Relaxed structures from a DFT study of Ir on Rh's site at the 1/2⟨110⟩ edge dislocation in Rh (Fm-3m)

They can include metastable forms and reference structures, such as a clean host or a free molecule. Learned potentials proposed many of the starting structures, and made any amorphous part.

The defect in the dipole's cell (IrRh743), relaxed in PBEsol with the first 506 atoms held:
744
Lattice="41.6992 0 0 0.0692 26.1953 2.3156 0 0 9.2623" pbc="T T T"
Rh 16.78 1.034 0.742
Rh 14 1.176 0.719
Rh 38.925 1.153 0.724
Rh 0.006 1.285 0.7
Rh 11.214 1.309 0.691
Rh 2.791 1.379 0.671
Rh 5.601 1.407 0.656
Rh 8.422 1.389 0.664
Rh 19.832 7.403 0.717
Rh 17.188 7.516 0.725
Rh 35.806 7.503 0.72
Rh 38.43 7.634 0.739
Rh 14.578 7.658 0.751
Rh 12.017 7.824 0.811
Rh 41.007 7.792 0.788
Rh 1.848 7.905 0.868
Rh 4.384 7.889 0.949
Rh 9.481 7.899 0.9
Rh 6.939 7.875 0.963
Rh 7.033 3.547 1.344
Rh 12.718 3.399 1.441
Rh 1.308 3.503 1.411
Rh 9.903 3.521 1.391
Rh 4.162 3.551 1.354
Rh 15.493 3.253 1.474
Rh 40.213 3.371 1.452
Rh 21.224 9.548 1.485
Rh 23.859 9.484 1.477
Rh 26.498 9.463 1.474
Rh 29.138 9.481 1.477
Rh 31.776 9.541 1.483
Rh 18.597 9.649 1.496
Rh 34.407 9.638 1.492
Rh 15.987 9.783 1.515
Rh 37.022 9.764 1.509
Rh 13.395 9.936 1.548
Rh 39.62 9.91 1.537
Rh 21.361 16.123 1.467
Rh 18.775 16.253 1.508
Rh 16.181 16.405 1.539
Rh 36.844 16.389 1.54
Rh 0.509 10.043 1.577
Rh 3.093 10.103 1.615
Rh 5.663 10.103 1.632
Rh 8.229 10.099 1.623
Rh 10.809 10.058 1.59
Rh 13.569 16.535 1.557
Rh 39.457 16.518 1.558
Rh 0.388 16.619 1.567
Rh 10.941 16.633 1.568
Rh 3.026 16.684 1.574
Rh 5.665 16.708 1.577
Rh 8.304 16.691 1.575
Rh 5.607 5.671 1.94
Rh 2.731 5.662 2.002
Rh 8.459 5.662 1.965
Rh 11.401 5.601 2.108
Rh 16.992 5.339 2.244
Rh 14.24 5.472 2.208
Rh 38.702 5.452 2.223
Rh 41.498 5.583 2.156
Rh 22.575 11.704 2.241
Rh 25.194 11.664 2.229
Rh 27.812 11.662 2.229
Rh 30.432 11.698 2.241
Rh 7.062 25.436 2.25
Rh 19.958 11.789 2.258
Rh 33.052 11.78 2.257
Rh 17.351 11.916 2.278
Rh 35.662 11.901 2.276
Rh 38.263 12.043 2.299
Rh 14.754 12.065 2.305
Rh 12.157 12.201 2.336
Rh 40.862 12.181 2.328
Rh 17.592 18.531 2.305
Rh 14.976 18.669 2.328
Rh 38.056 18.652 2.33
Rh 1.667 18.846 2.336
Rh 12.33 18.779 2.334
Rh 40.704 18.763 2.335
Rh 4.334 18.893 2.336
Rh 7.002 18.897 2.336
Rh 9.669 18.858 2.336
Rh 15.367 25.154 2.306
Rh 12.598 25.284 2.283
Rh 40.458 25.262 2.287
Rh 1.52 25.368 2.266
Rh 4.286 25.429 2.251
Rh 9.834 25.385 2.261
Rh 1.765 12.274 2.36
Rh 4.365 12.309 2.383
Rh 6.959 12.308 2.386
Rh 9.555 12.281 2.368
Rh 15.391 1.105 3.046
Rh 12.607 1.247 3.021
Rh 40.314 1.221 3.028
Rh 1.398 1.339 3
Rh 4.191 1.401 2.976
Rh 7.014 1.404 2.972
Rh 9.82 1.358 2.991
Rh 21.16 7.357 3.032
Rh 34.484 7.447 3.033
Rh 18.507 7.456 3.035
Rh 15.878 7.583 3.05
Rh 37.122 7.566 3.042
Rh 21.312 13.932 3.018
Rh 23.912 13.874 2.99
Rh 26.507 13.86 2.98
Rh 29.102 13.869 2.991
Rh 31.704 13.924 3.019
Rh 34.305 14.039 3.05
Rh 13.291 7.742 3.093
Rh 39.725 7.71 3.074
Rh 0.58 7.864 3.14
Rh 18.713 14.05 3.051
Rh 16.117 14.2 3.079
Rh 36.904 14.182 3.078
Rh 13.514 14.338 3.102
Rh 39.507 14.319 3.099
Rh 0.423 14.427 3.116
Rh 10.9 14.44 3.12
Rh 3.044 14.491 3.131
Rh 5.663 14.512 3.139
Rh 8.281 14.496 3.134
Rh 16.527 20.783 3.133
Rh 13.798 20.905 3.111
Rh 39.245 20.887 3.111
Rh 0.26 20.987 3.099
Rh 11.084 21.003 3.098
Rh 2.967 21.057 3.092
Rh 5.671 21.086 3.089
Rh 8.376 21.067 3.091
Rh 3.115 7.908 3.229
Rh 10.748 7.88 3.169
Rh 5.66 7.875 3.282
Rh 8.213 7.888 3.255
Rh 2.727 3.541 3.696
Rh 5.598 3.55 3.658
Rh 8.47 3.543 3.677
Rh 11.318 3.47 3.736
Rh 16.875 3.184 3.803
Rh 14.108 3.325 3.774
Rh 38.828 3.302 3.783
Rh 41.604 3.441 3.75
Rh 22.541 9.511 3.796
Rh 25.179 9.468 3.791
Rh 27.818 9.467 3.79
Rh 30.457 9.506 3.795
Rh 19.909 9.594 3.805
Rh 33.093 9.586 3.803
Rh 17.29 9.713 3.82
Rh 35.717 9.698 3.815
Rh 38.323 9.835 3.837
Rh 14.689 9.859 3.846
Rh 20.069 16.18 3.804
Rh 17.48 16.331 3.841
Rh 35.545 16.317 3.842
Rh 1.567 23.199 3.843
Rh 9.782 23.215 3.841
Rh 4.304 23.256 3.836
Rh 7.043 23.263 3.835
Rh 12.102 10.006 3.884
Rh 40.914 9.983 3.872
Rh 1.802 10.084 3.913
Rh 4.38 10.106 3.942
Rh 6.945 10.101 3.946
Rh 9.517 10.087 3.924
Rh 14.877 16.474 3.865
Rh 38.149 16.457 3.866
Rh 12.256 16.589 3.879
Rh 40.77 16.573 3.879
Rh 1.706 16.656 3.886
Rh 4.346 16.701 3.892
Rh 6.985 16.704 3.892
Rh 9.623 16.667 3.887
Rh 15.274 23.003 3.876
Rh 12.524 23.124 3.856
Rh 40.526 23.104 3.858
Rh 9.921 5.642 4.338
Rh 4.181 5.672 4.271
Rh 7.027 5.668 4.258
Rh 1.252 5.631 4.398
Rh 15.623 5.404 4.545
Rh 12.839 5.542 4.488
Rh 40.089 5.519 4.515
Rh 26.503 11.659 4.543
Rh 18.355 5.279 4.57
Rh 37.33 5.388 4.554
Rh 21.266 11.741 4.565
Rh 23.885 11.679 4.55
Rh 29.122 11.675 4.55
Rh 31.743 11.733 4.564
Rh 18.653 11.848 4.583
Rh 34.359 11.836 4.581
Rh 16.052 11.989 4.606
Rh 36.964 11.971 4.602
Rh 13.456 12.138 4.636
Rh 39.562 12.115 4.629
Rh 18.882 18.449 4.597
Rh 16.289 18.604 4.635
Rh 36.742 18.589 4.638
Rh 13.655 18.728 4.648
Rh 39.378 18.711 4.65
Rh 16.755 25.083 4.633
Rh 13.981 25.221 4.61
Rh 39.076 25.2 4.614
Rh 0.14 25.319 4.592
Rh 11.216 25.34 4.587
Rh 2.901 25.405 4.573
Rh 5.673 25.44 4.565
Rh 8.449 25.417 4.569
Rh 0.464 12.235 4.659
Rh 10.856 12.248 4.668
Rh 3.066 12.298 4.689
Rh 5.662 12.311 4.703
Rh 8.256 12.3 4.695
Rh 0.334 18.808 4.651
Rh 11.001 18.823 4.651
Rh 3 18.874 4.652
Rh 5.669 18.9 4.652
Rh 8.336 18.883 4.652
Rh 0.006 1.285 5.331
Rh 11.214 1.309 5.322
Rh 2.791 1.379 5.302
Rh 5.601 1.407 5.287
Rh 8.422 1.389 5.295
Rh 19.832 7.403 5.348
Rh 22.613 13.896 5.318
Rh 25.21 13.864 5.298
Rh 27.803 13.86 5.298
Rh 30.403 13.889 5.319
Rh 20.012 13.984 5.35
Rh 16.78 1.034 5.373
Rh 14 1.176 5.35
Rh 38.925 1.153 5.355
Rh 17.188 7.516 5.356
Rh 35.806 7.503 5.351
Rh 38.43 7.634 5.37
Rh 14.578 7.658 5.382
Rh 12.017 7.824 5.443
Rh 41.007 7.792 5.419
Rh 33.005 13.975 5.351
Rh 17.415 14.124 5.381
Rh 35.604 14.11 5.38
Rh 14.817 14.272 5.407
Rh 38.204 14.253 5.405
Rh 12.208 14.394 5.427
Rh 40.813 14.378 5.423
Rh 1.733 14.465 5.44
Rh 9.59 14.474 5.443
Rh 15.16 20.847 5.436
Rh 40.603 20.94 5.42
Rh 1.614 21.026 5.41
Rh 9.729 21.04 5.409
Rh 12.44 20.958 5.419
Rh 4.32 21.077 5.406
Rh 7.023 21.083 5.405
Rh 1.848 7.905 5.5
Rh 9.481 7.899 5.531
Rh 4.354 14.506 5.452
Rh 6.972 14.509 5.454
Rh 17.906 20.715 5.468
Rh 4.384 7.889 5.58
Rh 6.939 7.875 5.594
Rh 1.308 3.503 6.042
Rh 7.033 3.547 5.975
Rh 9.903 3.521 6.022
Rh 4.162 3.551 5.985
Rh 15.493 3.252 6.105
Rh 12.718 3.399 6.072
Rh 40.213 3.371 6.083
Rh 21.224 9.548 6.116
Rh 23.859 9.484 6.108
Rh 26.498 9.463 6.105
Rh 29.138 9.481 6.108
Rh 31.776 9.541 6.114
Rh 18.597 9.649 6.127
Rh 34.407 9.638 6.123
Rh 15.987 9.783 6.147
Rh 37.022 9.764 6.14
Rh 21.361 16.123 6.098
Rh 18.775 16.253 6.139
Rh 5.673 23.266 6.15
Rh 13.395 9.936 6.179
Rh 39.62 9.91 6.169
Rh 0.509 10.043 6.208
Rh 3.093 10.103 6.246
Rh 10.809 10.058 6.221
Rh 16.181 16.405 6.17
Rh 36.844 16.389 6.171
Rh 13.569 16.535 6.188
Rh 39.457 16.518 6.189
Rh 0.388 16.619 6.198
Rh 10.941 16.633 6.199
Rh 3.026 16.684 6.205
Rh 5.665 16.708 6.208
Rh 8.304 16.691 6.206
Rh 16.654 22.935 6.205
Rh 39.153 23.047 6.183
Rh 13.897 23.066 6.181
Rh 0.198 23.155 6.166
Rh 2.935 23.233 6.154
Rh 8.413 23.245 6.153
Rh 11.152 23.174 6.163
Rh 5.663 10.103 6.263
Rh 8.229 10.099 6.254
Rh 2.731 5.662 6.633
Rh 5.607 5.671 6.571
Rh 8.459 5.662 6.597
Rh 11.401 5.601 6.739
Rh 14.24 5.472 6.839
Rh 41.498 5.583 6.787
Rh 16.992 5.339 6.875
Rh 38.702 5.452 6.854
Rh 22.575 11.704 6.872
Rh 25.194 11.664 6.86
Rh 27.812 11.662 6.861
Rh 30.432 11.698 6.872
Rh 19.958 11.789 6.889
Rh 33.052 11.78 6.888
Rh 17.351 11.916 6.909
Rh 35.662 11.901 6.907
Rh 38.263 12.043 6.93
Rh 14.754 12.065 6.936
Rh 17.592 18.531 6.936
Rh 15.367 25.154 6.937
Rh 12.598 25.284 6.914
Rh 40.458 25.262 6.919
Rh 1.52 25.368 6.897
Rh 4.286 25.429 6.883
Rh 7.062 25.436 6.881
Rh 9.834 25.385 6.892
Rh 12.157 12.201 6.967
Rh 40.862 12.181 6.959
Rh 1.765 12.274 6.991
Rh 4.365 12.309 7.014
Rh 6.959 12.308 7.017
Rh 9.555 12.281 6.999
Rh 14.976 18.669 6.959
Rh 38.056 18.652 6.961
Rh 1.667 18.846 6.967
Rh 12.33 18.779 6.965
Rh 40.704 18.763 6.967
Rh 4.334 18.893 6.967
Rh 7.002 18.897 6.967
Rh 9.669 18.858 6.967
Rh 1.398 1.339 7.631
Rh 4.191 1.401 7.607
Rh 7.014 1.404 7.603
Rh 9.82 1.358 7.622
Rh 21.312 13.932 7.649
Rh 23.912 13.874 7.621
Rh 26.507 13.86 7.611
Rh 29.102 13.869 7.622
Rh 31.704 13.924 7.65
Rh 15.391 1.105 7.677
Rh 12.607 1.247 7.652
Rh 40.314 1.221 7.659
Rh 21.16 7.357 7.663
Rh 34.484 7.447 7.663
Rh 18.507 7.456 7.666
Rh 15.878 7.583 7.681
Rh 37.122 7.566 7.673
Rh 13.291 7.742 7.723
Rh 39.725 7.71 7.705
Rh 34.305 14.039 7.682
Rh 18.713 14.05 7.682
Rh 16.117 14.2 7.711
Rh 36.904 14.182 7.709
Rh 13.514 14.338 7.733
Rh 39.507 14.319 7.73
Rh 0.423 14.427 7.747
Rh 13.798 20.905 7.742
Rh 39.245 20.887 7.742
Rh 0.26 20.987 7.73
Rh 11.084 21.003 7.729
Rh 2.967 21.057 7.723
Rh 5.671 21.086 7.721
Rh 8.376 21.067 7.722
Rh 0.58 7.864 7.771
Rh 10.748 7.88 7.8
Rh 10.9 14.44 7.751
Rh 3.044 14.491 7.762
Rh 5.663 14.512 7.77
Rh 8.281 14.496 7.765
Rh 16.527 20.783 7.764
Rh 3.115 7.909 7.86
Rh 5.66 7.875 7.913
Rh 8.213 7.888 7.885
Rh 2.727 3.541 8.327
Rh 5.598 3.55 8.288
Rh 8.47 3.543 8.308
Rh 16.874 3.183 8.434
Rh 14.108 3.325 8.405
Rh 38.828 3.302 8.414
Rh 41.604 3.441 8.381
Rh 11.318 3.469 8.366
Rh 22.541 9.511 8.427
Rh 25.179 9.468 8.421
Rh 27.818 9.467 8.421
Rh 30.457 9.506 8.426
Rh 19.909 9.594 8.436
Rh 33.093 9.586 8.434
Rh 35.717 9.698 8.446
Rh 20.069 16.18 8.434
Rh 17.29 9.713 8.451
Rh 38.323 9.835 8.468
Rh 14.689 9.859 8.477
Rh 12.102 10.006 8.515
Rh 40.914 9.983 8.503
Rh 1.802 10.084 8.544
Rh 17.48 16.331 8.471
Rh 35.545 16.317 8.473
Rh 14.877 16.474 8.496
Rh 38.149 16.457 8.497
Rh 12.256 16.589 8.51
Rh 40.77 16.573 8.51
Rh 1.706 16.656 8.517
Rh 4.346 16.701 8.523
Rh 6.985 16.704 8.523
Rh 9.623 16.667 8.518
Rh 15.274 23.003 8.507
Rh 12.524 23.124 8.487
Rh 40.526 23.104 8.489
Rh 1.567 23.199 8.474
Rh 9.782 23.215 8.472
Rh 4.304 23.256 8.467
Rh 7.043 23.263 8.466
Rh 4.38 10.106 8.573
Rh 6.945 10.101 8.577
Rh 9.517 10.087 8.555
Rh 4.181 5.672 8.902
Rh 7.027 5.668 8.889
Rh 1.251 5.631 9.029
Rh 9.921 5.642 8.969
Rh 12.839 5.542 9.119
Rh 40.089 5.519 9.145
Rh 18.355 5.279 9.201
Rh 15.623 5.404 9.176
Rh 37.33 5.388 9.185
Rh 21.266 11.741 9.196
Rh 23.885 11.679 9.181
Rh 26.503 11.659 9.174
Rh 29.122 11.675 9.181
Rh 31.743 11.733 9.195
Rh 18.653 11.848 9.214
Rh 34.359 11.836 9.212
Rh 16.052 11.989 9.237
Rh 36.964 11.971 9.233
Rh 18.882 18.449 9.228
Rh 13.981 25.221 9.241
Rh 39.076 25.2 9.245
Rh 0.14 25.319 9.223
Rh 11.216 25.34 9.218
Rh 2.901 25.405 9.204
Rh 5.673 25.44 9.196
Rh 8.449 25.417 9.2
Rh 13.456 12.138 9.266
Rh 39.562 12.115 9.259
Rh 0.464 12.235 9.29
Rh 10.856 12.248 9.299
Rh 3.066 12.298 9.32
Rh 5.662 12.311 9.334
Rh 8.256 12.3 9.326
Rh 16.289 18.604 9.266
Rh 36.742 18.589 9.269
Rh 13.655 18.728 9.279
Rh 39.378 18.711 9.28
Rh 0.334 18.808 9.282
Rh 11.001 18.823 9.282
Rh 3 18.874 9.282
Rh 5.669 18.9 9.283
Rh 8.336 18.883 9.282
Rh 16.755 25.083 9.264
Rh 22.613 13.896 9.949
Rh 25.21 13.864 9.928
Rh 27.803 13.861 9.929
Rh 30.403 13.889 9.95
Rh 20.012 13.984 9.981
Rh 33.005 13.975 9.982
Rh 17.415 14.124 10.012
Rh 35.604 14.11 10.011
Rh 14.817 14.272 10.038
Rh 38.204 14.253 10.035
Rh 1.614 21.026 10.041
Rh 9.729 21.04 10.04
Rh 12.44 20.958 10.05
Rh 4.32 21.078 10.036
Rh 7.023 21.083 10.036
Rh 12.208 14.394 10.057
Rh 40.813 14.378 10.054
Rh 1.733 14.465 10.071
Rh 4.354 14.506 10.083
Rh 6.972 14.509 10.085
Rh 9.59 14.474 10.074
Rh 17.906 20.715 10.099
Rh 15.16 20.847 10.066
Rh 40.603 20.94 10.051
Rh 16.654 22.935 10.836
Rh 39.153 23.047 10.813
Rh 13.897 23.066 10.812
Rh 0.198 23.155 10.796
Rh 2.935 23.233 10.785
Rh 8.413 23.245 10.784
Rh 11.152 23.174 10.794
Rh 5.673 23.266 10.781
Rh 36.153 1.019 0.745
Rh 22.491 7.32 0.716
Rh 25.157 7.276 0.715
Rh 27.825 7.275 0.715
Rh 30.494 7.317 0.715
Rh 33.157 7.396 0.716
Rh 25.085 0.738 0.801
Rh 27.862 0.742 0.808
Rh 22.315 0.795 0.788
Rh 30.629 0.793 0.788
Rh 19.55 0.901 0.765
Rh 33.388 0.894 0.766
Rh 23.942 16.073 1.431
Rh 29.078 16.066 1.433
Rh 23.739 2.932 1.529
Rh 26.477 2.904 1.532
Rh 29.217 2.931 1.53
Rh 20.999 3.008 1.517
Rh 31.954 3.004 1.519
Rh 18.252 3.119 1.499
Rh 34.696 3.109 1.502
Rh 37.447 3.234 1.481
Rh 31.661 16.115 1.469
Rh 34.249 16.243 1.509
Rh 25.235 18.293 2.092
Rh 27.79 18.286 2.096
Rh 35.967 5.327 2.249
Rh 22.695 18.273 2.163
Rh 30.329 18.261 2.172
Rh 20.159 18.365 2.249
Rh 22.426 5.138 2.272
Rh 25.132 5.091 2.277
Rh 27.836 5.091 2.276
Rh 30.541 5.136 2.273
Rh 19.714 5.225 2.262
Rh 33.251 5.219 2.264
Rh 32.866 18.359 2.255
Rh 35.438 18.519 2.308
Rh 18.146 25.012 2.329
Rh 34.92 25.001 2.33
Rh 37.693 25.136 2.309
Rh 23.722 24.787 2.381
Rh 26.546 24.764 2.391
Rh 29.349 24.786 2.38
Rh 20.932 24.876 2.356
Rh 32.141 24.871 2.352
Rh 23.824 7.293 3.031
Rh 26.491 7.27 3.031
Rh 29.16 7.291 3.031
Rh 31.827 7.353 3.031
Rh 26.473 0.73 3.119
Rh 20.933 0.843 3.092
Rh 23.699 0.759 3.111
Rh 29.247 0.758 3.112
Rh 32.008 0.838 3.093
Rh 18.166 0.965 3.069
Rh 34.77 0.955 3.071
Rh 37.538 1.086 3.05
Rh 36.52 20.767 3.131
Rh 19.303 20.645 3.183
Rh 33.754 20.635 3.175
Rh 22.202 20.538 3.323
Rh 30.873 20.53 3.304
Rh 25.112 20.503 3.42
Rh 27.955 20.496 3.419
Rh 25.227 16.07 3.737
Rh 27.793 16.065 3.738
Rh 25.109 2.911 3.847
Rh 27.847 2.913 3.846
Rh 22.369 2.965 3.84
Rh 30.584 2.963 3.841
Rh 19.627 3.06 3.824
Rh 33.324 3.054 3.827
Rh 36.07 3.17 3.808
Rh 22.653 16.088 3.762
Rh 30.369 16.08 3.765
Rh 32.955 16.172 3.805
Rh 20.825 22.718 3.941
Rh 32.239 22.714 3.937
Rh 18.039 22.864 3.904
Rh 35.018 22.852 3.903
Rh 37.778 22.986 3.877
Rh 23.666 22.631 3.999
Rh 26.537 22.622 4.024
Rh 29.41 22.625 3.991
Rh 23.963 18.278 4.436
Rh 26.513 18.295 4.399
Rh 29.061 18.264 4.444
Rh 21.428 18.301 4.524
Rh 31.596 18.294 4.532
Rh 23.779 5.109 4.591
Rh 26.484 5.084 4.593
Rh 29.188 5.108 4.591
Rh 21.071 5.178 4.583
Rh 31.895 5.174 4.585
Rh 34.607 5.271 4.573
Rh 34.145 18.441 4.602
Rh 36.308 25.069 4.634
Rh 22.326 24.823 4.687
Rh 25.125 24.769 4.708
Rh 27.951 24.767 4.707
Rh 30.751 24.82 4.686
Rh 19.538 24.941 4.657
Rh 33.529 24.934 4.657
Rh 22.491 7.32 5.347
Rh 25.158 7.276 5.346
Rh 27.826 7.275 5.346
Rh 30.494 7.317 5.346
Rh 33.157 7.396 5.347
Rh 25.08 0.74 5.429
Rh 27.861 0.735 5.436
Rh 22.314 0.795 5.419
Rh 30.633 0.795 5.417
Rh 19.55 0.901 5.397
Rh 33.389 0.894 5.398
Rh 36.153 1.019 5.376
Rh 37.885 20.829 5.435
Rh 32.337 20.575 5.541
Rh 35.145 20.702 5.464
Rh 20.729 20.583 5.555
Rh 23.673 20.512 5.706
Rh 26.529 20.499 5.742
Rh 29.403 20.503 5.693
Rh 20.998 3.008 6.149
Rh 18.252 3.119 6.13
Rh 34.696 3.11 6.133
Rh 37.447 3.234 6.112
Rh 23.942 16.073 6.062
Rh 26.51 16.068 6.05
Rh 29.078 16.065 6.064
Rh 31.661 16.115 6.1
Rh 34.249 16.243 6.14
Rh 23.739 2.932 6.16
Rh 26.478 2.904 6.163
Rh 29.216 2.931 6.161
Rh 31.953 3.004 6.15
Rh 19.428 22.79 6.236
Rh 33.632 22.783 6.234
Rh 36.4 22.921 6.204
Rh 25.102 22.624 6.334
Rh 27.975 22.613 6.322
Rh 22.236 22.66 6.283
Rh 30.832 22.656 6.277
Rh 25.235 18.292 6.724
Rh 27.79 18.283 6.726
Rh 22.695 18.273 6.794
Rh 30.328 18.261 6.803
Rh 22.426 5.138 6.903
Rh 25.132 5.091 6.908
Rh 27.836 5.09 6.908
Rh 30.541 5.136 6.904
Rh 19.714 5.225 6.893
Rh 33.25 5.219 6.895
Rh 35.967 5.327 6.881
Rh 20.159 18.365 6.88
Rh 32.866 18.359 6.886
Rh 35.438 18.519 6.939
Rh 37.693 25.135 6.939
Rh 23.722 24.787 7.018
Rh 26.548 24.762 7.03
Rh 29.346 24.784 7.018
Rh 20.932 24.876 6.987
Rh 32.14 24.872 6.988
Rh 18.145 25.012 6.96
Rh 34.92 25.001 6.961
Rh 26.478 0.73 7.749
Rh 20.932 0.843 7.724
Rh 23.7 0.759 7.742
Rh 29.242 0.758 7.743
Rh 32.008 0.838 7.724
Rh 18.166 0.966 7.7
Rh 34.77 0.955 7.702
Rh 37.538 1.086 7.681
Rh 23.824 7.293 7.662
Rh 26.491 7.27 7.662
Rh 29.16 7.291 7.662
Rh 31.826 7.353 7.662
Rh 19.303 20.645 7.814
Rh 33.753 20.636 7.807
Rh 36.52 20.767 7.762
Rh 30.876 20.53 7.935
Rh 22.204 20.538 7.955
Rh 27.956 20.493 8.045
Rh 25.107 20.502 8.051
Rh 36.07 3.17 8.439
Rh 22.653 16.088 8.393
Rh 25.227 16.069 8.369
Rh 27.793 16.065 8.37
Rh 30.369 16.08 8.396
Rh 32.955 16.172 8.437
Rh 25.107 2.913 8.478
Rh 27.847 2.913 8.479
Rh 22.369 2.964 8.471
Rh 30.586 2.964 8.472
Rh 19.627 3.06 8.455
Rh 33.323 3.053 8.458
Rh 18.038 22.863 8.535
Rh 35.018 22.853 8.534
Rh 37.778 22.985 8.508
Rh 23.665 22.632 8.63
Rh 29.398 22.625 8.625
Rh 20.825 22.718 8.572
Rh 32.238 22.715 8.569
Rh 26.548 22.62 8.655
Rh 26.513 18.297 9.03
Rh 23.963 18.276 9.068
Rh 29.062 18.264 9.075
Rh 23.779 5.11 9.222
Rh 26.484 5.085 9.224
Rh 29.189 5.108 9.222
Rh 21.071 5.177 9.214
Rh 31.896 5.175 9.216
Rh 34.607 5.27 9.204
Rh 21.428 18.301 9.155
Rh 31.595 18.293 9.163
Rh 34.145 18.442 9.233
Rh 22.324 24.824 9.318
Rh 25.142 24.768 9.339
Ir 27.951 24.769 9.34
Rh 30.734 24.82 9.317
Rh 19.537 24.941 9.288
Rh 33.53 24.934 9.288
Rh 36.309 25.069 9.266
Rh 35.146 20.702 10.095
Rh 37.885 20.829 10.066
Rh 20.728 20.583 10.185
Rh 32.338 20.574 10.171
Rh 23.673 20.51 10.337
Rh 29.398 20.504 10.326
Rh 26.534 20.501 10.373
Rh 26.51 16.069 10.682
Rh 36.4 22.921 10.835
Rh 22.236 22.659 10.914
Rh 30.838 22.652 10.91
Rh 19.427 22.79 10.867
Rh 33.633 22.783 10.865
Rh 25.096 22.621 10.968
Rh 27.975 22.623 10.956
